Relaxed structures from a DFT study of these cases:
- pentakis(dimethylamido)tantalum adsorbed on a full inhibitor layer of bis(dimethylamino)dimethylsilane (bound by SiMe2(NMe2)2 + H* → SiC4H12N* + C2H7N; 2.1 per nm²) on amorphous SiO2 with 4.1 OH per nm²
- the reaction O-H* + Ta(NMe2)5 → O-Ta(NMe2)4* + HNMe2 (Ta(NMe2)5 = pentakis(dimethylamido)tantalum) at a full inhibitor layer of bis(dimethylamino)dimethylsilane (bound by SiMe2(NMe2)2 + H* → SiC4H12N* + C2H7N; 2.1 per nm²) on amorphous SiO2 with 4.1 OH per nm²
- the reaction O-[C4H12NSi]* + Ta(NMe2)5 → O-Ta(NMe2)4* + [C4H12NSi]NMe2 (Ta(NMe2)5 = pentakis(dimethylamido)tantalum) at a full inhibitor layer of bis(dimethylamino)dimethylsilane (bound by SiMe2(NMe2)2 + H* → SiC4H12N* + C2H7N; 2.1 per nm²) on amorphous SiO2 with 4.1 OH per nm²
- pentakis(dimethylamido)tantalum adsorbed on a full inhibitor layer of bis(dimethylamino)dimethylsilane (bound by SiMe2(NMe2)2 + H* → SiC4H12N* + C2H7N; 2.1 per nm²), less one molecule per cell, on amorphous SiO2 with 4.1 OH per nm²
- the reaction O-H* + Ta(NMe2)5 → O-Ta(NMe2)4* + HNMe2 (Ta(NMe2)5 = pentakis(dimethylamido)tantalum) at a full inhibitor layer of bis(dimethylamino)dimethylsilane (bound by SiMe2(NMe2)2 + H* → SiC4H12N* + C2H7N; 2.1 per nm²), less one molecule per cell, on amorphous SiO2 with 4.1 OH per nm²
- the reaction O-[C4H12NSi]* + Ta(NMe2)5 → O-Ta(NMe2)4* + [C4H12NSi]NMe2 (Ta(NMe2)5 = pentakis(dimethylamido)tantalum) at a full inhibitor layer of bis(dimethylamino)dimethylsilane (bound by SiMe2(NMe2)2 + H* → SiC4H12N* + C2H7N; 2.1 per nm²), less one molecule per cell, on amorphous SiO2 with 4.1 OH per nm²

They can include metastable forms and reference structures, such as a clean host or a free molecule. Learned potentials proposed many of the starting structures, and made any amorphous part.

A slab (C16H57N6O60Si31Ta), relaxed in r2SCAN+rVV10 with the first 34 atoms held:
171
Lattice="12.0481 0 0 -0.1842 12.0409 0 0 0 30" pbc="T T F"
H 6.495 8.504 6
H 1.397 2.37 6.221
H 5.891 4.253 6.189
H 11.44 11.547 6.235
O 0.269 11.591 6.618
O 0.771 2.226 6.933
O 8.161 3.645 7.092
H 10.633 4.226 7.212
Si 6.606 3.958 7.436
Si 6.571 8.685 7.449
Si 0.771 0.764 7.654
O 7.192 10.182 7.744
H 2.94 4.14 7.884
Si 9.444 3.98 8.027
O 5.941 2.668 8.148
O 7.549 7.546 8.092
O 5.076 8.57 8.086
O 2.237 0.405 8.21
O 6.488 5.182 8.481
O 9.145 0.083 8.704
O 11.695 0.874 8.784
O 9.067 5.368 8.81
O 3.884 10.753 8.875
O 9.703 2.679 8.951
Si 7.654 6.183 8.968
Si 7.948 10.878 9.001
Si 3.326 0.06 9.346
Si 10.2 1.178 9.301
Si 4.285 9.267 9.312
O 8.806 9.659 9.647
O 2.968 8.441 9.835
O 6.863 11.426 10.101
O 5.329 9.28 10.562
O 2.308 11.819 10.685
Si 3.014 4.299 9.338
O 3.033 5.895 9.477
O 4.483 1.158 9.665
Si 5.374 2.513 9.668
O 4.379 3.733 9.997
O 1.791 3.626 10.169
O 7.333 6.458 10.529
Si 2.847 7.026 10.585
O 6.58 2.651 10.769
O 10.356 1.072 10.904
Si 9.186 9.487 11.218
O 1.404 6.783 11.291
O 10.666 10.048 11.423
O 4.121 7.048 11.605
O 11.773 3.2 11.651
Si 1.339 3.323 11.701
Si 7.085 11.499 11.701
O 9.014 7.98 11.757
O 9.116 3.123 11.903
Si 4.966 8.413 11.923
O 7.983 0.857 11.986
Si 10.523 2.246 12.008
Si 7.626 2.419 11.992
Si 7.67 7.089 11.975
Si 2.017 0.324 12.124
O 8.137 10.348 12.111
O 2.056 1.953 12.218
O 0.298 11.923 12.284
O 6.407 7.975 12.511
O 1.725 4.592 12.665
Si 11.469 10.64 12.692
O 5.822 11.411 12.704
Si 1.17 6.126 12.765
O 3.999 9.289 12.872
O 7.955 5.971 13.087
O 0.445 9.441 13.06
O 2.728 11.643 13.258
O 11.71 6.114 13.374
O 10.785 1.699 13.502
O 7.069 2.755 13.472
H 9.357 3.879 13.559
O 1.924 7.209 13.733
O 10.41 11.145 13.82
Si 3.356 10.317 13.953
Si 1.147 8.571 14.23
H 7.814 10.216 14.168
H 4.846 4.925 14.376
Si 5.905 11.354 14.362
Si 10.259 0.551 14.548
O 9.371 4.232 14.461
Si 8.59 5.653 14.549
O 8.678 0.897 14.672
Si 7.379 1.858 14.826
H 5.403 7.805 14.843
O 7.089 10.351 14.788
Si 11.306 6.617 14.899
O 2.262 9.542 14.867
O 4.523 10.774 14.946
O 6.167 0.799 14.97
O 9.702 6.771 14.95
O -0.07 8.086 15.165
H 0.628 3.473 15.288
H 2.242 2.744 15.42
C 4.791 4.761 15.457
H 5.052 3.717 15.637
O 7.48 5.554 15.697
H 9.781 9.228 15.677
H 3.755 4.906 15.771
C 5.633 7.707 15.906
O 10.888 0.519 16.01
C 1.352 3.053 15.986
O 11.904 5.658 16.03
H 7.662 3.677 16.077
H 2.756 6.941 16.059
H 6.499 8.343 16.093
O 7.368 2.758 16.15
Si 5.954 5.93 16.304
H 0.895 2.158 16.428
H 10.178 2.758 16.449
H 8.691 10.445 16.36
H 4.787 8.111 16.464
C 9.36 9.62 16.608
N 1.704 4.025 17.003
C 2.295 6.915 17.046
H 8.737 8.823 17.043
Si 1.013 5.577 17.216
H 1.89 7.905 17.27
H 11.196 3.836 17.391
H 11.381 8.206 17.385
H 3.479 3.026 17.518
C 10.389 3.106 17.455
N 10.39 10.057 17.528
H 9.499 3.649 17.82
H 3.098 6.718 17.766
Ta 10.635 0.014 17.927
H 5.751 3.628 17.945
C 2.619 3.509 17.997
N 5.966 5.721 18.007
H 1.429 0.458 18.095
C 11.054 8.932 18.134
N 10.745 2.019 18.338
H 6.991 0.897 18.367
H 6.332 7.751 18.426
H 7.086 10.526 18.453
H 8.369 1.967 18.616
H 3.012 4.314 18.624
C 6.098 4.41 18.617
H 2.141 2.769 18.654
H -0.116 9.256 18.692
N 8.636 11.948 18.733
H 10.385 8.39 18.826
C 7.918 1.037 18.939
H 7.143 4.183 18.878
C 0.252 5.828 18.906
C 6.466 6.769 18.879
H 11.258 5.509 18.959
H 7.535 6.641 19.11
H 8.599 9.869 19.113
C 7.935 10.729 19.121
H 1.777 11.14 19.097
C 1.128 12.026 19.074
H 0.303 6.878 19.196
N 11.795 11.672 19.313
H 5.51 4.358 19.543
C 10.985 2.539 19.669
H 11.843 3.224 19.681
H 0.807 5.258 19.656
H 1.678 0.695 19.83
H 5.922 6.76 19.832
H 7.643 1.116 20
H 10.118 3.112 20.037
H 7.528 10.848 20.133
H 11.177 1.733 20.376
C 11.577 11.061 20.605
H 0.165 10.176 20.742
H 10.537 10.754 20.713
H 11.816 11.763 21.416

A slab (C8H34N2O60Si31), relaxed in r2SCAN+rVV10 with the first 34 atoms held:
135
Lattice="12.0481 0 0 -0.1842 12.0409 0 0 0 27.5" pbc="T T F"
H 6.495 8.504 6
H 1.397 2.37 6.221
H 5.891 4.253 6.189
H 11.44 11.547 6.235
O 0.269 11.591 6.618
O 0.771 2.226 6.933
O 8.161 3.645 7.092
H 10.633 4.226 7.212
Si 6.606 3.958 7.436
Si 6.571 8.685 7.449
Si 0.771 0.764 7.654
O 7.192 10.182 7.743
H 2.94 4.14 7.884
Si 9.444 3.98 8.027
O 5.941 2.668 8.148
O 7.549 7.546 8.092
O 5.076 8.57 8.086
O 2.237 0.405 8.21
O 6.488 5.182 8.481
O 9.145 0.083 8.704
O 11.695 0.874 8.784
O 9.067 5.368 8.81
O 3.884 10.753 8.875
O 9.703 2.679 8.951
Si 7.654 6.183 8.968
Si 7.948 10.878 9
Si 3.326 0.06 9.347
Si 10.2 1.178 9.301
Si 4.285 9.267 9.312
O 8.806 9.659 9.647
O 2.968 8.441 9.835
O 6.863 11.426 10.101
O 5.329 9.28 10.562
O 2.308 11.819 10.685
Si 3.015 4.298 9.336
O 2.998 5.891 9.492
O 4.475 1.165 9.663
Si 5.369 2.515 9.669
O 4.389 3.748 9.99
O 1.809 3.589 10.158
O 7.304 6.466 10.516
Si 2.842 7.031 10.595
O 6.553 2.631 10.795
O 10.342 1.067 10.898
Si 9.194 9.473 11.215
O 1.405 6.818 11.319
O 10.68 10.004 11.461
O 11.745 3.239 11.565
O 4.129 7.046 11.596
Si 1.315 3.314 11.68
O 9.006 7.964 11.737
Si 7.096 11.486 11.707
O 9.08 3.147 11.848
Si 10.494 2.297 11.935
Si 4.967 8.413 11.926
O 7.975 0.852 12.025
Si 7.611 2.415 12.007
Si 7.658 7.087 11.959
Si 2.009 0.296 12.136
O 8.162 10.348 12.106
O 1.989 1.93 12.225
O 0.309 11.843 12.315
O 6.406 7.975 12.519
O 1.684 4.589 12.643
O 5.855 11.358 12.732
Si 1.15 6.131 12.776
Si 11.454 10.59 12.751
O 3.992 9.271 12.881
O 7.939 5.94 13.037
O 0.349 9.367 13.222
O 2.73 11.616 13.268
O 10.77 1.755 13.417
O 11.685 6.149 13.367
O 7.112 2.759 13.507
H 9.349 3.898 13.572
H 5.11 5.53 13.567
O 1.926 7.163 13.784
O 10.388 11.173 13.844
Si 3.363 10.293 13.975
Si 1.141 8.5 14.342
H 7.924 10.263 14.343
H 4.923 3.991 14.397
Si 5.947 11.325 14.394
Si 10.312 0.619 14.483
O 9.36 4.264 14.466
C 4.792 5.069 14.505
Si 8.553 5.677 14.518
H 3.726 5.279 14.615
O 8.766 0.959 14.786
Si 7.419 1.873 14.873
Si 11.238 6.563 14.912
O 9.639 6.832 14.895
O 2.28 9.501 14.898
O 7.129 10.342 14.88
O 4.548 10.757 14.949
O 6.23 0.785 14.964
H 0.643 2.852 14.951
H 5.889 8.145 15.236
H 2.093 3.783 15.306
O -0.008 7.934 15.331
O 7.396 5.581 15.624
O 11.217 0.645 15.816
C 1.272 3.227 15.763
Si 5.749 5.782 15.924
O 11.622 5.436 15.957
H 7.496 3.734 16.127
C 5.482 7.605 16.094
O 7.401 2.773 16.195
H 4.414 7.833 16.161
H 1.704 2.367 16.28
H 11.098 1.37 16.435
H 4.194 3.444 16.513
H 2.404 5.994 16.537
Si 0.286 4.302 16.913
H 10.214 3.07 17.014
H 5.965 8.022 16.98
N 5.409 4.931 17.362
C 4.637 3.71 17.471
C 2.179 6.127 17.598
H 1.748 7.131 17.723
H 5.265 2.871 17.792
C 10.959 3.374 17.757
N 1.277 5.088 18.064
H 3.132 6.093 18.136
H 3.818 3.829 18.193
H 11.297 2.496 18.314
H 10.424 4.016 18.461
H 6.637 6.211 18.491
C 6.051 5.298 18.607
H 6.729 4.505 18.954
H 5.311 5.471 19.401
C 1.009 5.181 19.483
H 0.358 4.37 19.809
H 0.533 6.135 19.756
H 1.943 5.107 20.052

A slab (C18H64N7O60Si31Ta), relaxed in r2SCAN+rVV10 with the first 34 atoms held:
181
Lattice="12.0481 0 0 -0.1842 12.0409 0 0 0 30" pbc="T T F"
H 6.495 8.504 6
H 1.397 2.37 6.221
H 5.891 4.253 6.189
H 11.44 11.547 6.236
O 0.269 11.591 6.618
O 0.771 2.226 6.933
O 8.161 3.645 7.092
H 10.633 4.226 7.212
Si 6.606 3.958 7.436
Si 6.571 8.685 7.449
Si 0.771 0.764 7.654
O 7.192 10.182 7.744
H 2.94 4.14 7.884
Si 9.444 3.98 8.027
O 5.941 2.668 8.148
O 7.549 7.546 8.092
O 5.076 8.57 8.086
O 2.237 0.405 8.21
O 6.488 5.182 8.481
O 9.145 0.083 8.704
O 11.695 0.874 8.784
O 9.067 5.368 8.81
O 3.884 10.753 8.875
O 9.703 2.679 8.951
Si 7.654 6.183 8.968
Si 7.948 10.878 9.001
Si 3.326 0.06 9.346
Si 10.2 1.178 9.301
Si 4.285 9.267 9.312
O 8.806 9.659 9.647
O 2.968 8.441 9.835
O 6.863 11.426 10.101
O 5.329 9.28 10.562
O 2.308 11.819 10.685
Si 3.013 4.314 9.344
O 2.964 5.904 9.529
O 4.472 1.171 9.667
Si 5.371 2.521 9.673
O 4.395 3.761 9.985
O 1.814 3.607 10.179
O 7.314 6.474 10.516
Si 2.806 7.046 10.637
O 6.559 2.634 10.805
O 10.37 1.072 10.896
Si 9.224 9.478 11.201
O 1.392 6.797 11.416
O 10.72 10.012 11.378
O 11.772 3.255 11.603
O 4.114 7.071 11.614
Si 1.343 3.341 11.708
O 9.034 7.971 11.73
Si 7.124 11.48 11.704
O 9.112 3.142 11.838
Si 10.529 2.291 11.945
Si 4.975 8.425 11.929
O 8.006 0.847 12.003
Si 7.643 2.41 11.998
Si 7.68 7.101 11.953
Si 2.037 0.331 12.13
O 8.196 10.348 12.098
O 2.036 1.96 12.232
O 0.33 11.9 12.299
O 6.42 7.98 12.512
O 1.735 4.588 12.698
Si 11.499 10.605 12.662
O 5.899 11.345 12.746
Si 1.195 6.123 12.913
O 4.017 9.303 12.885
O 7.99 5.955 13.024
O 0.469 9.413 13.055
O 2.789 11.683 13.256
O 10.8 1.739 13.422
O 7.177 2.724 13.517
H 9.462 3.918 13.517
O 11.833 6.02 13.73
H 5.011 6.158 13.653
O 10.398 11.126 13.742
O 1.979 7.247 13.812
H 5.156 4.434 13.933
Si 3.398 10.351 13.96
Si 1.168 8.6 14.271
H 7.961 10.212 14.348
O 9.49 4.289 14.409
C 4.861 5.378 14.396
Si 6.003 11.291 14.404
Si 10.399 0.555 14.464
Si 8.633 5.666 14.485
H 3.792 5.336 14.615
O 8.852 0.889 14.804
Si 7.515 1.819 14.865
O 9.661 6.848 14.927
O 2.275 9.613 14.873
O 7.16 10.271 14.878
O 6.318 0.742 14.985
O 4.585 10.763 14.958
H 0.088 3.704 15.155
Si 11.276 6.699 15.166
O -0.05 8.169 15.224
H 1.297 2.501 15.587
O 7.454 5.454 15.56
O 11.373 0.443 15.714
H 4.628 3.193 15.726
C 0.833 3.436 15.908
H 1.597 4.212 15.899
Si 5.835 5.728 15.931
H 4.955 8.03 16.017
H 7.612 3.694 16.066
O 7.504 2.735 16.171
H 6.694 8.027 16.245
H 1.874 6.146 16.339
H 2.764 7.678 16.387
H 11.597 1.006 16.505
C 5.774 7.499 16.506
O 11.586 6.001 16.575
C 4.725 3.326 16.803
H 9.879 4.199 16.836
H 9.747 2.455 16.97
C 2.449 6.809 16.98
H 11.536 10.325 16.954
N 5.304 4.622 17.128
H 5.348 2.509 17.178
H 3.729 3.224 17.243
H 9.058 6.609 17.214
H 2.218 1.527 17.291
H 3.372 6.293 17.279
H 0.888 9.303 17.293
C 10.156 3.346 17.444
H 9.352 9.521 17.381
H 1.287 11.98 17.449
Si 11.991 3.239 17.536
H 5.618 7.603 17.582
C -0.038 9.685 17.706
C 1.541 0.932 17.903
H 2.437 4.567 17.936
N 0.227 1.566 17.986
H 8.332 5.211 18.023
N 1.676 7.232 18.129
N 11.115 8.607 18.106
C 8.767 6.204 18.179
H 2.928 8.918 18.275
C 9.797 9.18 18.326
H 9.668 3.452 18.412
C 5.596 4.737 18.542
Ta 11.76 6.771 18.51
H 10.859 11.972 18.498
H 7.957 6.839 18.573
H 0.204 10.307 18.578
N 0.535 4.347 18.833
H 5.941 5.74 18.792
H 9.122 8.471 18.792
H 1.993 0.819 18.897
C 11.385 0.878 18.919
H 6.371 4.023 18.857
C 2.007 4.274 18.887
C 2.517 8.12 18.911
H 9.869 10.056 18.985
H 10.506 1.482 19.131
H 2.342 3.258 19.134
H 4.7 4.532 19.14
N 9.886 6.16 19.098
H 3.381 7.588 19.339
H 2.401 4.947 19.645
H 1.955 8.587 19.717
H 11.891 0.663 19.869
H 10.997 3.73 20.103
C 0.029 3.844 20.132
H 8.937 4.727 20.328
H 0.482 2.877 20.375
C 9.397 5.728 20.387
N 0.107 7.141 20.485
H 10.379 8.274 20.669
H 1.968 6.217 20.836
H 8.607 6.402 20.755
H 0.274 4.547 20.925
H 10.197 5.698 21.123
C 11.311 8.091 21.196
H 11.829 9.054 21.325
C 1.198 6.778 21.359
H 1.678 7.671 21.786
H 0.856 6.174 22.215
H 11.063 7.724 22.203

A slab (C12H46N5O60Si30Ta), relaxed in r2SCAN+rVV10 with the first 34 atoms held:
154
Lattice="12.0481 0 0 -0.1842 12.0409 0 0 0 30" pbc="T T F"
H 6.495 8.504 6
H 1.397 2.37 6.221
H 5.891 4.253 6.189
H 11.44 11.547 6.236
O 0.269 11.591 6.618
O 0.771 2.226 6.933
O 8.161 3.645 7.092
H 10.633 4.226 7.212
Si 6.606 3.958 7.436
Si 6.571 8.685 7.449
Si 0.771 0.764 7.654
O 7.192 10.182 7.744
H 2.94 4.14 7.884
Si 9.444 3.98 8.027
O 5.941 2.668 8.148
O 7.549 7.546 8.092
O 5.076 8.57 8.086
O 2.237 0.405 8.21
O 6.488 5.182 8.481
O 9.145 0.083 8.704
O 11.695 0.874 8.784
O 9.067 5.368 8.81
O 3.884 10.753 8.875
O 9.703 2.679 8.951
Si 7.654 6.183 8.968
Si 7.948 10.878 9.001
Si 3.326 0.06 9.346
Si 10.2 1.178 9.301
Si 4.285 9.267 9.312
O 8.806 9.659 9.647
O 2.968 8.441 9.835
O 6.863 11.426 10.101
O 5.329 9.28 10.562
O 2.308 11.819 10.685
Si 3.021 4.307 9.338
O 3.002 5.9 9.502
O 4.474 1.166 9.665
Si 5.372 2.516 9.67
O 4.395 3.753 9.99
O 1.816 3.606 10.167
O 7.291 6.476 10.509
Si 2.831 7.036 10.61
O 6.558 2.629 10.799
O 10.353 1.074 10.896
Si 9.195 9.469 11.213
O 1.403 6.799 11.349
O 10.683 10.003 11.445
O 11.757 3.252 11.563
O 4.119 7.059 11.614
Si 1.327 3.328 11.689
O 9.001 7.96 11.736
Si 7.107 11.492 11.706
O 9.093 3.157 11.836
Si 10.508 2.308 11.928
Si 4.964 8.423 11.929
O 7.998 0.854 12.013
Si 7.63 2.417 12
Si 7.646 7.09 11.953
Si 2.012 0.311 12.13
O 8.166 10.347 12.108
O 2.004 1.942 12.223
O 0.306 11.874 12.291
O 6.404 7.986 12.522
O 1.702 4.582 12.674
Si 11.476 10.6 12.717
O 5.873 11.376 12.742
Si 1.164 6.123 12.824
O 4.004 9.296 12.886
O 7.902 5.924 13.018
O 0.42 9.4 13.142
O 2.733 11.639 13.268
O 10.783 1.766 13.409
O 7.145 2.742 13.509
O 11.722 6.102 13.467
H 9.41 3.943 13.583
H 4.944 5.481 13.67
O 1.943 7.19 13.792
O 10.415 11.163 13.827
Si 3.37 10.32 13.975
Si 1.154 8.538 14.306
H 7.9 10.209 14.3
Si 5.966 11.329 14.402
Si 10.356 0.614 14.468
H 5.063 3.916 14.46
O 9.37 4.307 14.476
Si 8.549 5.712 14.494
C 4.79 4.96 14.618
O 8.813 0.946 14.803
H 3.722 5.003 14.843
O 9.604 6.914 14.798
Si 7.468 1.864 14.873
O 2.284 9.533 14.897
O 7.139 10.326 14.879
O 6.278 0.779 14.993
Si 11.207 6.626 14.966
O 4.554 10.785 14.953
H 5.784 8.067 15.079
O -0.041 8.042 15.266
O 7.407 5.606 15.621
O 11.302 0.62 15.774
Si 5.766 5.785 15.963
C 5.44 7.608 16.009
H 7.631 3.733 16.089
H 4.369 7.806 16.102
O 7.437 2.789 16.181
O 11.495 5.653 16.182
H 11.272 1.383 16.357
H 2.408 6.637 16.389
H 11.291 3.5 16.637
H 1.695 5.039 16.631
H 4.679 3.249 16.687
H 5.947 8.138 16.817
H 8.36 8.122 16.918
H 10.39 9.584 16.87
C 2.134 5.89 17.148
H 9.771 2.744 17.155
C 10.704 3.205 17.507
N 5.436 5.049 17.471
C 4.937 3.698 17.645
H 3.063 5.573 17.631
C 10.69 9.113 17.813
H 8.396 6.656 17.906
C 8.738 7.692 17.852
N 10.186 7.754 17.891
H 11.78 9.126 17.858
H 11.253 2.446 18.092
H 5.68 3.048 18.121
N 1.216 6.451 18.124
Ta 11.295 6.162 18.162
H 4.036 3.703 18.274
N 10.413 4.363 18.332
H 2.366 8.196 18.391
H 6.023 6.724 18.598
H 10.295 9.721 18.638
C 5.747 5.679 18.736
H 8.298 8.251 18.691
H 8.579 3.572 18.987
C 1.919 7.387 18.986
H 6.572 5.172 19.256
C 9.507 3.986 19.405
H 4.875 5.651 19.404
H 2.74 6.892 19.525
H 1.243 7.831 19.715
H 9.256 4.846 20.024
H 9.946 3.211 20.051
N 11.25 6.424 20.165
H 0.429 4.731 20.413
H 10.025 8.113 20.36
C -0.062 5.501 21.011
C 10.611 7.435 20.977
H 11.352 8.029 21.535
H 0.711 6.026 21.591
H 11.321 5.005 21.731
H 9.945 6.983 21.726
